Relaxed structures from a DFT study of interstitial As in InAl7N8 (Cm)

They can include metastable forms and reference structures, such as a clean host or a free molecule. Learned potentials proposed many of the starting structures, and made any amorphous part.

A periodic cell (Al28AsIn4N32, charge -3), relaxed in r2SCAN:
65
Lattice="-5.0701 6.3149 5.4776 5.0701 6.3149 -5.4776 -5.1002 6.3149 -5.4806" pbc="T T T"
Al -0.059 11.037 -8.204
N -0.753 9.532 -7.41
N -0.641 12.567 -7.256
Al -2.639 9.435 -7.23
Al -2.55 12.647 -7.242
In -0.035 9.376 -5.463
N 2.069 9.438 -5.465
N 1.803 6.284 -5.431
N -3.088 6.437 -5.399
N -3.223 9.449 -5.373
N -2.994 12.528 -5.392
Al -0.07 12.553 -5.432
As -3.526 15.693 -5.396
Al -5.182 9.427 -5.321
In -5.107 12.671 -5.303
Al 2.477 7.831 -4.525
N -5.819 7.881 -4.512
Al -2.582 7.899 -4.472
Al -2.613 10.977 -4.454
N -0.743 11.091 -4.475
N -0.722 7.707 -4.44
N -5.828 10.924 -4.378
N -6.029 14.275 -4.406
N -6.014 17.304 -4.376
Al -2.443 13.976 -4.349
N -0.474 4.838 -4.16
Al -5.089 7.702 -2.807
Al -5.08 14.396 -2.815
N -3.191 4.747 -2.67
N -3.207 7.817 -2.7
N 1.869 7.847 -2.737
Al -0.054 7.855 -2.684
N -3.303 11.034 -2.672
Al -0.102 11.014 -2.729
N -3.144 14.22 -2.636
Al 0 4.745 -2.469
N 1.873 4.736 -2.54
Al -5.269 11.068 -2.512
N -5.628 9.207 -2.117
Al -2.727 9.437 -1.86
N -0.826 9.45 -1.892
Al -7.476 9.618 -1.942
N -0.815 12.572 -1.949
N -5.555 12.944 -1.938
Al -2.511 3.174 -1.813
Al -2.605 6.291 -1.773
N -0.72 6.333 -1.79
Al -2.722 12.595 -1.757
N -0.607 3.125 -1.688
Al -7.473 12.52 -1.721
N -6.488 11.088 -0.925
Al -5.246 12.493 -0.06
N -3.233 6.274 0.034
N -3 9.45 0.048
In -5.248 9.486 -0.023
Al -0.775 9.463 0.034
In -0.027 12.489 -0.02
Al -2.597 4.717 0.944
Al -7.393 11.21 0.882
N -5.658 7.715 1.074
Al -2.751 7.811 1.064
Al -2.789 11.087 1.073
N -3.298 4.761 2.657
Al -5.118 7.842 2.867
N -3.244 7.849 2.885

A periodic cell (Al28AsIn4N32, charge -1), relaxed in r2SCAN:
65
Lattice="-5.0701 6.3149 5.4776 5.0701 6.3149 -5.4776 -5.1002 6.3149 -5.4806" pbc="T T T"
Al 0.014 10.992 -8.104
Al -2.519 12.622 -7.457
N -0.723 9.418 -7.402
Al -2.614 9.408 -7.292
N -0.599 12.622 -7.329
Al -2.615 15.836 -7.293
N -2.905 12.623 -5.568
In 4.882 6.307 -5.458
In 0.08 9.273 -5.459
Al -5.079 9.541 -5.482
N -3.183 9.486 -5.518
In -5.003 12.621 -5.496
Al -0.024 12.621 -5.481
Al -5.079 15.703 -5.482
N -3.182 15.76 -5.518
Al -0.881 6.307 -5.366
N 2.193 9.469 -5.449
Al -2.474 11.008 -4.678
Al -2.475 14.237 -4.678
N 2.827 6.307 -4.634
N -0.606 11.101 -4.553
Al -2.792 7.973 -4.452
N -5.755 10.973 -4.498
N -5.756 14.271 -4.499
N -5.478 8.138 -4.398
N -5.478 17.105 -4.398
N -0.947 7.866 -4.342
Al 2.771 8.064 -4.34
N -3.163 10.968 -2.92
N -3.163 14.278 -2.921
Al -5.11 11.048 -2.753
Al -0.014 11.031 -2.788
Al -5.11 14.196 -2.753
N 1.869 4.645 -2.669
Al -0.053 4.724 -2.726
Al -0.054 7.89 -2.725
N 1.869 7.969 -2.669
N -3.196 4.703 -2.594
Al -5.057 7.938 -2.626
N -3.197 7.914 -2.593
Al -2.529 12.623 -2.26
N -0.671 12.622 -2.047
N -0.683 6.307 -1.947
N -5.794 9.512 -1.924
Al -7.715 12.622 -1.912
N -5.847 12.622 -1.922
Al -2.482 3.113 -1.83
N -0.585 3.123 -1.817
Al -2.572 6.308 -1.798
Al -2.483 9.504 -1.83
N -0.586 9.492 -1.817
As -3.713 12.619 -0.307
N -3.15 6.307 0.022
N -2.878 9.462 0.029
In -4.992 9.653 0.02
N -8.038 12.622 0.002
Al -2.523 4.761 0.928
N -5.676 7.826 0.925
Al -2.523 7.853 0.928
Al -7.861 10.957 1.025
Al -2.297 10.864 1.139
N -6.016 11.064 1.135
N -3.198 4.738 2.719
Al -5.084 7.899 2.69
N -3.197 7.877 2.719

A periodic cell (Al28AsIn4N32, charge +1, atomic moments summing to 1.3 μB), relaxed in r2SCAN:
65
Lattice="-5.0701 6.3149 5.4776 5.0701 6.3149 -5.4776 -5.1002 6.3149 -5.4806" pbc="T T T"
Al 0.024 11.009 -8.111
N -0.722 9.436 -7.415
Al -2.611 9.419 -7.281
Al -2.517 12.624 -7.348
N -0.599 12.622 -7.312
Al -2.61 15.827 -7.279
In 4.962 6.307 -5.468
In 0.038 9.367 -5.462
Al -5.081 9.517 -5.484
N -3.178 9.472 -5.495
In -5.047 12.621 -5.494
N -2.943 12.622 -5.501
Al -0.03 12.622 -5.464
Al -5.081 15.724 -5.483
N -3.178 15.77 -5.494
Al -0.955 6.307 -5.432
N 2.157 9.423 -5.449
N 2.673 6.307 -4.727
Al -2.509 11.002 -4.653
Al -2.509 14.241 -4.65
N -5.768 10.948 -4.51
N -0.643 11.126 -4.514
N -5.769 14.296 -4.508
N -0.855 7.832 -4.394
Al -2.733 7.973 -4.448
N -5.519 8.088 -4.413
N -5.518 17.154 -4.412
Al 2.78 8.088 -4.295
N -3.178 10.982 -2.861
N -3.179 14.263 -2.859
Al -5.135 11.03 -2.772
Al 0.006 11.017 -2.774
Al -5.136 14.213 -2.77
Al -0.032 4.738 -2.725
Al -0.033 7.876 -2.724
N -3.177 4.701 -2.617
N 1.895 4.682 -2.647
Al -5.047 7.92 -2.635
N -3.177 7.914 -2.615
N 1.893 7.936 -2.646
Al -2.44 12.622 -2.354
N -0.684 6.307 -1.957
Al -7.73 12.622 -1.952
N -0.63 12.622 -2.029
N -5.792 9.493 -1.939
N -5.843 12.621 -1.919
Al -2.475 3.123 -1.82
N -0.579 3.134 -1.822
Al -2.566 6.307 -1.8
Al -2.475 9.494 -1.82
N -0.578 9.482 -1.821
As -3.699 12.626 -0.402
N -3.157 6.309 0.019
N -2.913 9.507 0.028
In -5.034 9.562 0.015
N -8.008 12.621 -0.003
Al -2.533 4.748 0.917
Al -2.535 7.868 0.919
N -5.713 7.802 0.964
Al -7.8 10.954 1.029
N -5.922 11.097 1.082
Al -2.29 10.841 1.182
N -3.186 4.718 2.713
Al -5.065 7.913 2.705
N -3.187 7.896 2.715

A periodic cell (Al28AsIn4N32, charge +3), relaxed in r2SCAN:
65
Lattice="-5.0701 6.3149 5.4776 5.0701 6.3149 -5.4776 -5.1002 6.3149 -5.4806" pbc="T T T"
Al -1.004 11.074 -8.139
N -0.852 9.412 -7.395
N -0.702 12.663 -7.265
Al -2.617 15.824 -7.31
Al -2.738 9.349 -7.209
Al -2.616 12.788 -7.212
N -2.916 6.308 -5.47
Al 0.049 6.421 -5.503
N 1.927 6.416 -5.5
In 0.014 9.487 -5.496
N 2.121 9.475 -5.477
Al -0.033 12.558 -5.464
Al -5.111 9.459 -5.38
N -3.196 9.463 -5.394
N -3.021 12.66 -5.42
N -2.787 15.876 -5.315
N -0.67 7.791 -4.48
Al -2.54 7.896 -4.528
Al 2.551 7.922 -4.511
N -5.756 7.97 -4.47
N -5.772 10.939 -4.463
Al -2.567 11.049 -4.527
N -0.698 11.142 -4.471
Al -2.383 14.112 -4.491
N -5.914 14.255 -4.451
N -5.956 17.305 -4.505
As -4.011 16.14 -3.854
N -2.866 4.634 -2.858
Al 0.08 4.754 -2.653
N -3.226 7.847 -2.741
Al -5.131 7.872 -2.742
Al -0.052 7.89 -2.734
N 1.855 7.937 -2.694
Al -5.122 11.038 -2.735
N -3.224 11.058 -2.73
Al -0.049 11.052 -2.727
Al -5.209 14.185 -2.718
N -3.157 14.269 -2.731
N 2.053 4.775 -2.643
N -0.7 6.298 -1.969
N -5.796 9.459 -1.983
Al -2.621 9.453 -1.978
N -0.698 9.461 -1.867
N -0.723 12.606 -1.937
N -0.458 3.139 -1.791
Al -2.602 6.296 -1.843
Al -7.589 12.593 -1.828
N -5.674 12.614 -1.818
Al -2.59 12.613 -1.827
Al -2.335 3.114 -1.738
In -5.069 9.392 -0.062
N -3.188 6.237 -0.024
In -0.03 6.32 0.013
N -2.901 9.434 -0.035
Al -0.955 9.433 -0.04
In -10.114 12.607 0.003
Al -2.845 11.135 0.892
Al -7.17 11.232 0.89
Al -2.539 4.713 0.964
N -5.617 7.729 1.026
Al -2.686 7.761 0.988
N -5.331 11.187 0.99
N -3.199 4.745 2.775
Al -5.066 7.822 2.792
N -3.198 7.815 2.794

A periodic cell (Al28AsIn4N32, charge +5), relaxed in r2SCAN:
65
Lattice="-5.0701 6.3149 5.4776 5.0701 6.3149 -5.4776 -5.1002 6.3149 -5.4806" pbc="T T T"
Al 0.05 10.982 -8.151
N -0.715 9.468 -7.397
Al -2.577 9.414 -7.258
N -0.62 12.629 -7.257
Al 2.563 9.411 -7.239
As -2.451 12.629 -7.217
N -2.792 6.314 -5.476
N -2.955 12.629 -5.5
In 0.05 9.445 -5.443
N 2.143 9.445 -5.421
Al -5.04 9.472 -5.399
N -3.105 9.484 -5.429
In -5.11 12.628 -5.418
Al -5.039 15.785 -5.399
N -3.104 15.774 -5.428
N 2.113 6.314 -5.308
Al 2.769 7.949 -4.569
N -5.721 10.918 -4.466
Al -2.497 11.024 -4.467
Al -2.497 14.233 -4.466
N -5.721 14.339 -4.466
N -0.569 7.695 -4.38
Al -2.578 7.949 -4.438
N -5.578 7.993 -4.419
N -0.643 11.14 -4.448
N -5.578 17.264 -4.419
Al 0.853 6.315 -3.946
N 1.888 4.899 -2.72
N 1.893 7.733 -2.716
Al -5.019 7.96 -2.675
Al -5.087 11.031 -2.725
N -3.178 11.058 -2.685
Al -0.016 11.081 -2.704
Al -5.088 14.226 -2.724
N -3.178 14.2 -2.684
N -3.12 4.709 -2.637
N -3.117 7.918 -2.636
Al -0.189 4.622 -2.545
Al -0.191 8.005 -2.548
N -0.641 6.314 -1.955
Al -7.678 12.628 -1.995
N -5.783 9.474 -1.919
N -5.761 12.629 -1.937
N -0.683 12.628 -1.919
Al -2.569 6.313 -1.767
Al -7.646 9.526 -1.781
Al -2.505 9.533 -1.762
Al -2.587 12.629 -1.768
N -0.583 3.077 -1.729
N -0.582 9.55 -1.729
Al -5.961 12.629 -0.147
In -5.02 9.498 0.036
In -10.061 12.629 -0.013
Al -5.04 6.314 0.143
N -3.117 6.314 0.054
N -2.926 9.498 0.056
Al -2.3 10.994 0.906
Al -2.501 4.717 0.959
N -5.713 7.803 1.03
Al -2.501 7.911 0.958
Al -7.647 10.994 1.04
N -5.637 11.249 1.1
N -3.185 4.706 2.749
N -3.186 7.92 2.749
Al -5.086 7.861 2.775

A periodic cell (Al28AsIn4N32, charge -2, atomic moments summing to 0.6 μB), relaxed in r2SCAN:
65
Lattice="-5.0701 6.3149 5.4776 5.0701 6.3149 -5.4776 -5.1002 6.3149 -5.4806" pbc="T T T"
Al 0.011 10.991 -8.095
Al -2.52 12.622 -7.46
N -0.745 9.424 -7.412
Al -2.625 9.411 -7.295
N -0.599 12.622 -7.331
Al -2.626 15.833 -7.296
N -2.887 12.622 -5.575
In 0.1 9.254 -5.468
Al -5.09 9.547 -5.48
N -3.19 9.49 -5.52
In -4.991 12.621 -5.494
Al -0.03 12.622 -5.482
Al -5.091 15.698 -5.481
N -3.191 15.754 -5.52
Al -0.886 6.307 -5.359
N 2.245 9.471 -5.444
Al -2.472 11.009 -4.678
Al -2.471 14.235 -4.678
N 2.83 6.308 -4.645
N -0.605 11.097 -4.559
Al -2.815 7.971 -4.451
N -5.751 10.978 -4.486
N -5.751 14.266 -4.487
N -5.458 8.133 -4.395
N -5.459 17.111 -4.396
N -0.972 7.86 -4.337
Al 2.79 8.068 -4.331
N -3.16 10.959 -2.915
N -3.161 14.286 -2.916
Al -0.018 11.027 -2.797
Al -0.057 4.725 -2.735
N 1.865 4.651 -2.672
Al -0.058 7.889 -2.735
N 1.865 7.963 -2.672
Al -5.109 11.046 -2.739
Al -5.109 14.198 -2.739
N -3.2 4.701 -2.585
Al -5.059 7.938 -2.617
N -3.201 7.913 -2.585
Al -2.541 12.622 -2.268
N -0.685 12.622 -2.07
N -0.686 6.307 -1.946
N -5.816 9.505 -1.935
Al -7.727 12.622 -1.909
N -5.856 12.622 -1.915
Al -2.48 3.115 -1.824
N -0.581 3.124 -1.82
Al -2.572 6.307 -1.795
Al -2.481 9.5 -1.823
N -0.582 9.491 -1.821
As -3.719 12.623 -0.319
N -3.151 6.308 0.027
N -2.826 9.459 0.034
In -4.971 9.675 0.009
N -8.035 12.622 0
In -0.182 12.622 -0.001
Al -2.516 4.762 0.934
N -5.674 7.832 0.919
Al -2.516 7.854 0.934
Al -7.884 10.958 1.027
Al -2.281 10.862 1.146
N -6.041 11.069 1.141
N -3.202 4.738 2.719
Al -5.087 7.903 2.681
N -3.202 7.877 2.719

A periodic cell (Al28AsIn4N32, atomic moments summing to 0.6 μB), relaxed in r2SCAN:
65
Lattice="-5.0701 6.3149 5.4776 5.0701 6.3149 -5.4776 -5.1002 6.3149 -5.4806" pbc="T T T"
Al 0.024 11 -8.104
N -0.723 9.426 -7.408
Al -2.519 12.622 -7.389
Al -2.614 9.413 -7.287
N -0.598 12.622 -7.315
Al -2.615 15.831 -7.287
In 4.906 6.307 -5.47
In 0.044 9.338 -5.457
Al -5.077 9.525 -5.482
N -3.178 9.476 -5.507
In -5.032 12.622 -5.493
N -2.93 12.622 -5.53
Al -0.026 12.622 -5.471
Al -5.077 15.72 -5.482
N -3.178 15.768 -5.507
Al -0.897 6.307 -5.391
N 2.165 9.419 -5.447
N 2.783 6.307 -4.731
Al -2.496 11.004 -4.663
Al -2.496 14.24 -4.663
Al -2.757 7.968 -4.452
N -5.769 10.955 -4.51
N -0.627 11.118 -4.535
N -5.769 14.289 -4.51
N -0.898 7.855 -4.366
N -5.489 8.116 -4.396
N -5.49 17.128 -4.396
Al 2.792 8.063 -4.301
N -3.177 10.964 -2.9
N -3.177 14.281 -2.9
Al -5.126 11.037 -2.77
Al -0.009 11.028 -2.78
Al -5.126 14.208 -2.77
Al -0.041 4.73 -2.723
N 1.885 4.667 -2.652
Al -0.041 7.885 -2.724
N 1.884 7.948 -2.653
N -3.182 4.702 -2.602
Al -5.046 7.93 -2.626
N -3.182 7.913 -2.602
Al -2.5 12.622 -2.315
N -0.682 6.307 -1.953
N -0.66 12.622 -2.048
N -5.794 9.503 -1.93
Al -7.714 12.622 -1.928
N -5.838 12.622 -1.927
Al -2.479 3.113 -1.828
N -0.582 3.125 -1.817
Al -2.566 6.307 -1.798
Al -2.48 9.502 -1.828
N -0.582 9.489 -1.817
As -3.701 12.622 -0.36
N -3.154 6.308 0.022
N -2.905 9.511 0.03
In -5.027 9.591 0.021
N -8.018 12.622 -0.001
Al -2.534 4.745 0.922
N -5.698 7.811 0.943
Al -2.535 7.87 0.921
Al -7.828 10.961 1.026
N -5.968 11.074 1.112
Al -2.279 10.867 1.177
N -3.195 4.729 2.716
Al -5.079 7.901 2.697
N -3.194 7.886 2.716

A periodic cell (Al28AsIn4N32, charge +2, atomic moments summing to 0.6 μB), relaxed in r2SCAN:
65
Lattice="-5.0701 6.3149 5.4776 5.0701 6.3149 -5.4776 -5.1002 6.3149 -5.4806" pbc="T T T"
Al -1.051 11.072 -8.172
N -0.846 9.427 -7.407
N -0.711 12.654 -7.263
Al -2.733 9.347 -7.202
Al -2.629 12.78 -7.192
N -2.872 6.318 -5.482
Al 0.039 6.464 -5.535
N 1.887 6.451 -5.513
In 0.021 9.489 -5.51
N 2.127 9.472 -5.487
Al -0.036 12.54 -5.459
Al -5.116 9.447 -5.387
N -3.196 9.459 -5.385
N -3.022 12.667 -5.397
In -5.029 18.843 -5.425
N -0.672 7.806 -4.466
N -5.744 7.95 -4.482
Al -2.539 7.9 -4.524
Al 2.557 7.908 -4.526
N -5.761 10.942 -4.474
Al -2.569 11.047 -4.515
N -0.697 11.127 -4.458
Al -2.384 14.116 -4.445
N -5.941 14.275 -4.447
As -3.977 16.32 -4.081
N -2.792 4.627 -2.868
Al -5.127 7.857 -2.752
Al -5.125 14.247 -2.757
N -3.224 7.829 -2.744
Al -0.05 7.901 -2.716
N 1.863 7.934 -2.693
N -3.209 11.043 -2.72
Al -0.041 11.038 -2.71
Al -5.101 11.053 -2.746
N -3.131 14.202 -2.697
Al 0.061 4.741 -2.611
N 1.998 4.77 -2.58
N -0.695 6.306 -1.957
Al -2.637 9.435 -1.957
N -5.759 9.461 -2.017
Al -2.595 6.279 -1.85
N -5.661 12.641 -1.851
N -0.698 12.578 -1.901
Al -2.369 3.082 -1.779
N -0.475 3.119 -1.785
Al -7.642 9.502 -1.847
N -0.705 9.462 -1.828
Al -7.569 12.605 -1.845
Al -2.572 12.601 -1.806
In -5.121 9.35 -0.061
N -3.189 6.22 -0.03
In -0.032 6.352 0.03
N -2.963 9.402 -0.039
Al -1.02 9.49 0.014
N -7.667 9.524 0.127
Al -3.017 11.154 0.908
Al -7.094 11.25 0.886
Al -2.531 4.703 0.954
Al -2.708 7.758 0.988
N -1.123 11.069 0.972
N -5.244 11.197 0.991
N -5.603 7.687 1.056
N -3.183 4.737 2.772
Al -5.067 7.8 2.822
N -3.204 7.816 2.801

A periodic cell (Al28AsIn4N32, charge +4, atomic moments summing to 0.8 μB), relaxed in r2SCAN:
65
Lattice="-5.0701 6.3149 5.4776 5.0701 6.3149 -5.4776 -5.1002 6.3149 -5.4806" pbc="T T T"
Al 0.074 10.994 -8.135
N -0.725 9.475 -7.401
Al -2.606 9.437 -7.287
Al -2.605 15.82 -7.286
Al 2.564 9.411 -7.242
As -2.371 12.628 -7.216
N -0.4 12.63 -7.191
In -5.015 6.313 -5.467
In -5.084 12.628 -5.45
N -2.937 12.629 -5.459
In 0.042 9.448 -5.445
Al -5.048 9.468 -5.391
N -3.114 9.489 -5.435
N 2.139 9.466 -5.437
Al -5.048 15.789 -5.392
N -3.114 15.769 -5.434
N 2.095 6.314 -5.294
Al -2.571 7.955 -4.455
Al 2.729 7.97 -4.548
N -5.71 10.927 -4.468
Al -2.496 11.033 -4.462
Al -2.496 14.225 -4.462
N -5.71 14.33 -4.468
N -0.598 7.703 -4.397
N -5.602 7.996 -4.398
N -0.636 11.142 -4.435
N -5.602 17.261 -4.397
Al 0.853 6.313 -3.891
N 1.777 4.752 -2.8
N 1.779 7.873 -2.798
N -3.094 4.699 -2.653
Al -4.996 7.949 -2.657
N -3.093 7.929 -2.654
Al -5.091 11.028 -2.724
N -3.181 11.057 -2.674
Al -0.013 11.084 -2.693
Al -5.091 14.23 -2.724
N -3.181 14.201 -2.674
Al -0.189 4.588 -2.568
Al -0.188 8.039 -2.568
N -0.622 6.314 -1.99
Al -7.677 12.628 -1.985
N -5.795 9.468 -1.924
N -5.758 12.629 -1.934
N -0.688 12.629 -1.906
Al -2.564 6.314 -1.778
Al -2.505 9.532 -1.765
Al -2.595 12.629 -1.751
N -0.598 3.06 -1.716
N -0.597 9.567 -1.716
Al -5.953 12.629 -0.141
In -5.028 9.496 0.032
N -2.931 9.476 0.04
N -7.878 12.629 -0.005
N -3.069 6.314 0.065
Al -4.993 6.314 0.16
Al -2.341 10.973 0.929
Al -2.487 4.723 0.961
N -5.705 7.801 1.043
Al -2.486 7.905 0.961
Al -7.641 10.988 1.023
N -5.669 11.24 1.08
N -3.183 4.721 2.749
N -3.184 7.906 2.749
Al -5.083 7.858 2.785

A periodic cell (Al28AsIn4N32, charge +2, atomic moments summing to 0.6 μB), relaxed in r2SCAN:
65
Lattice="-5.0701 6.3149 5.4776 5.0701 6.3149 -5.4776 -5.1002 6.3149 -5.4806" pbc="T T T"
Al -0.124 11.047 -8.155
N -0.751 9.461 -7.403
Al -2.556 15.771 -7.359
Al -2.544 12.641 -7.262
N -0.63 12.629 -7.263
Al -2.637 9.459 -7.25
N 1.871 6.363 -5.451
N 2.076 9.462 -5.454
In -5.106 12.643 -5.46
In -5.112 18.901 -5.451
N -2.988 6.275 -5.437
Al -0.024 6.366 -5.45
Al -5.152 9.46 -5.414
N -3.205 9.456 -5.42
In -0.027 9.457 -5.448
N -2.987 12.636 -5.434
Al -0.019 12.554 -5.444
N -2.589 15.756 -5.395
N -0.715 7.771 -4.455
Al -2.585 7.887 -4.526
Al 2.517 7.899 -4.51
N -5.783 7.976 -4.468
N -5.781 10.947 -4.468
Al -2.581 11.027 -4.527
N -0.71 11.144 -4.456
As -4.177 15.774 -4.535
Al -2.301 14.014 -4.42
N -5.964 14.248 -4.42
N -6.003 17.326 -4.403
N -3.178 4.72 -2.722
Al -5.138 7.871 -2.74
N -3.251 7.85 -2.736
Al -0.073 7.873 -2.711
N 1.86 7.881 -2.681
Al -0.07 11.043 -2.712
Al -5.135 11.053 -2.739
N -3.248 11.066 -2.737
Al -5.181 14.193 -2.675
N -3.176 14.191 -2.717
Al -0.01 4.748 -2.618
N 1.866 4.753 -2.605
N -5.747 9.462 -1.998
Al -2.704 9.457 -1.986
N -0.751 6.317 -1.925
N -0.785 9.46 -1.897
N -0.747 12.597 -1.922
Al -2.508 3.139 -1.784
N -0.606 3.142 -1.79
Al -2.627 6.324 -1.791
Al -7.615 12.59 -1.789
N -5.703 12.61 -1.792
Al -2.625 12.592 -1.788
Al -1.097 9.481 -0.072
N -3.189 6.247 0.029
In -5.152 9.453 -0.015
N -2.965 9.459 -0.002
Al -2.55 4.706 0.969
Al -2.764 7.779 1.04
Al -2.787 11.15 1.045
N -5.542 7.717 1.065
Al -7.368 11.216 1.055
N -5.539 11.197 1.062
N -3.208 4.718 2.798
Al -5.077 7.851 2.856
N -3.195 7.851 2.864

A periodic cell (Al28AsIn4N32, charge +2, atomic moments summing to 0.6 μB), relaxed in r2SCAN:
65
Lattice="-5.0701 6.3149 5.4776 5.0701 6.3149 -5.4776 -5.1002 6.3149 -5.4806" pbc="T T T"
Al 0.023 11.026 -8.11
N -0.725 9.453 -7.418
Al -2.608 9.426 -7.259
Al -2.508 12.629 -7.314
N -0.592 12.633 -7.294
Al -2.607 15.824 -7.287
In 4.987 6.319 -5.467
In 0.03 9.401 -5.471
N 2.14 9.414 -5.455
Al -5.087 9.507 -5.469
N -3.171 9.462 -5.46
In -5.061 12.632 -5.493
N -2.953 12.631 -5.472
Al -0.029 12.626 -5.45
Al -5.093 15.745 -5.485
N -3.189 15.792 -5.498
N 2.536 6.289 -4.792
Al -2.53 14.268 -4.657
Al -2.52 11.008 -4.645
N -5.768 10.948 -4.508
N -0.661 11.134 -4.495
N -5.769 14.315 -4.505
N -0.762 7.786 -4.441
Al -2.668 7.961 -4.448
N -5.569 8.071 -4.417
N -5.55 17.188 -4.413
Al 2.744 8.067 -4.317
N -3.187 14.29 -2.853
Al -5.163 11.03 -2.777
N -3.185 11.018 -2.805
Al 0.018 11.017 -2.768
Al -5.136 14.235 -2.771
Al -0.03 4.744 -2.71
Al -0.01 7.863 -2.729
N -3.179 4.707 -2.619
N 1.895 4.693 -2.609
Al -5.05 7.922 -2.648
N -3.165 7.924 -2.636
N 1.908 7.919 -2.646
Al -2.359 12.686 -2.467
N -0.691 6.313 -1.957
Al -7.735 12.633 -1.95
N -0.593 12.633 -2.02
N -5.788 9.493 -1.937
N -5.828 12.643 -1.904
Al -2.472 3.135 -1.815
N -0.573 3.14 -1.809
Al -2.569 6.313 -1.801
Al -2.462 9.485 -1.816
N -0.571 9.476 -1.833
As -3.679 12.313 -0.541
N -3.156 6.316 0.025
In -5.052 9.528 0.02
N -2.921 9.532 0.032
N -8.002 12.624 -0.001
Al -6.054 12.584 0.032
Al -2.535 4.74 0.913
Al -2.532 7.877 0.926
N -5.735 7.794 0.986
Al -7.786 10.958 1.038
N -5.908 11.087 1.088
Al -2.298 10.835 1.238
N -3.173 4.725 2.714
Al -5.049 7.933 2.713
N -3.178 7.911 2.722

A periodic cell (Al56AsIn8N64, charge -1), relaxed in r2SCAN:
129
Lattice="-10.1702 -6.3149 -0.003 10.1702 -6.3149 0.003 0.0301 -6.3149 10.9582" pbc="T T T"
N -2.91 -9.512 0.003
In -5.028 -9.355 0.02
N 2.05 -6.315 0.003
Al 5.047 -6.314 0.026
In -5.027 -3.274 0.019
N -2.909 -3.116 0.002
Al -5.874 -6.314 0.094
In -0.169 -6.314 0.071
Al -2.527 -11.087 0.931
Al 2.528 -7.888 0.927
Al 7.644 -7.856 0.934
N -2.248 -6.315 0.925
Al 2.528 -4.742 0.927
N -0.633 -10.984 0.997
Al 2.411 -10.962 1.02
Al -7.76 -7.981 1.017
N 4.428 -7.813 0.973
N 4.428 -4.816 0.973
N -0.632 -1.644 0.997
N -0.464 -8.174 1.063
Al -2.349 -8.083 1.129
N -5.955 -7.869 1.134
N -5.955 -4.759 1.133
Al -2.35 -4.545 1.128
N -0.465 -4.454 1.064
N -3.177 -11.08 2.736
Al 5.063 -7.883 2.725
N 6.993 -7.865 2.739
Al 5.063 -4.747 2.725
Al 5.046 -11.05 2.778
Al -0.051 -11.037 2.768
N 1.838 -11.027 2.818
N -3.232 -7.974 2.822
N -8.332 -7.917 2.815
Al -5.124 -7.894 2.775
Al 0.059 -7.94 2.78
N 1.957 -7.919 2.779
Al 10.119 -7.908 2.772
N -3.233 -4.655 2.822
Al 0.059 -4.689 2.781
N 1.957 -4.711 2.779
N -0.73 -9.48 3.541
N -5.81 -6.315 3.536
Al -2.501 -6.315 3.504
N 4.398 -6.315 3.506
N -0.73 -3.149 3.542
Al -2.51 -12.63 3.624
N -0.555 -6.315 3.623
Al 2.518 -6.315 3.646
N -0.599 -12.629 3.667
Al 2.472 -12.63 3.663
Al -7.569 -9.472 3.666
N -5.67 -9.492 3.682
Al -2.619 -9.502 3.673
Al 2.602 -9.472 3.669
N 4.501 -9.452 3.685
Al 7.551 -9.443 3.677
N -2.95 -12.63 5.445
N -2.938 -6.316 5.415
Al -0.002 -12.63 5.504
N 1.945 -12.63 5.513
In -10.138 -9.473 5.471
N -8.036 -9.467 5.489
Al -5.1 -9.477 5.512
N -3.157 -9.465 5.481
In 0.033 -9.474 5.473
N 2.134 -9.479 5.492
Al 5.07 -9.467 5.515
N 7.013 -9.48 5.485
In -5.044 -6.315 5.472
Al -0.029 -6.315 5.476
N 1.936 -6.315 5.491
In 5.107 -6.315 5.469
Al -2.508 -14.242 6.335
Al -2.509 -11.019 6.334
Al 2.579 -14.206 6.435
Al -7.61 -11.051 6.413
Al 2.579 -11.054 6.435
Al 7.633 -11.063 6.396
Al -2.537 -7.883 6.393
Al 2.56 -7.895 6.416
N -0.633 -14.094 6.477
N -0.634 -11.166 6.478
N -5.742 -10.94 6.476
N 4.452 -10.938 6.497
N -5.718 -8.007 6.494
N 4.428 -8.005 6.479
N -0.66 -7.778 6.459
N -0.661 -4.853 6.46
N -3.153 -14.278 8.074
N -3.153 -10.982 8.073
Al 0.043 -14.201 8.22
N 1.947 -14.201 8.235
Al -5.079 -11.051 8.221
Al 0.043 -11.059 8.22
N 1.947 -11.059 8.235
Al 10.147 -11.056 8.197
N -8.293 -11.046 8.203
Al 5.095 -11.027 8.246
N 7.012 -11.038 8.222
Al -5.076 -7.917 8.243
N -3.158 -7.907 8.219
Al -0.023 -7.889 8.194
N 1.878 -7.899 8.206
Al 5.091 -7.894 8.224
Al -2.471 -12.63 8.724
Al -7.658 -12.63 9.014
N -5.806 -12.629 9.028
N -0.627 -12.63 8.958
N -5.751 -9.49 9.012
N 4.42 -9.454 9.015
N -0.686 -6.315 8.973
Al -2.481 -15.768 9.102
N -0.562 -15.789 9.11
Al 2.531 -15.798 9.117
N 4.519 -12.63 9.137
Al 7.582 -12.63 9.111
Al -2.481 -9.492 9.102
N -0.561 -9.471 9.11
Al 2.531 -9.463 9.118
Al 2.587 -12.63 9.151
As -3.618 -12.626 10.653
Al 0.043 -15.841 10.945
N 1.953 -15.793 10.936
N 1.952 -9.467 10.936
Al 0.042 -9.418 10.946
In 0.064 -6.314 10.91
N -7.942 -12.63 10.95
N 7.042 -12.629 10.958
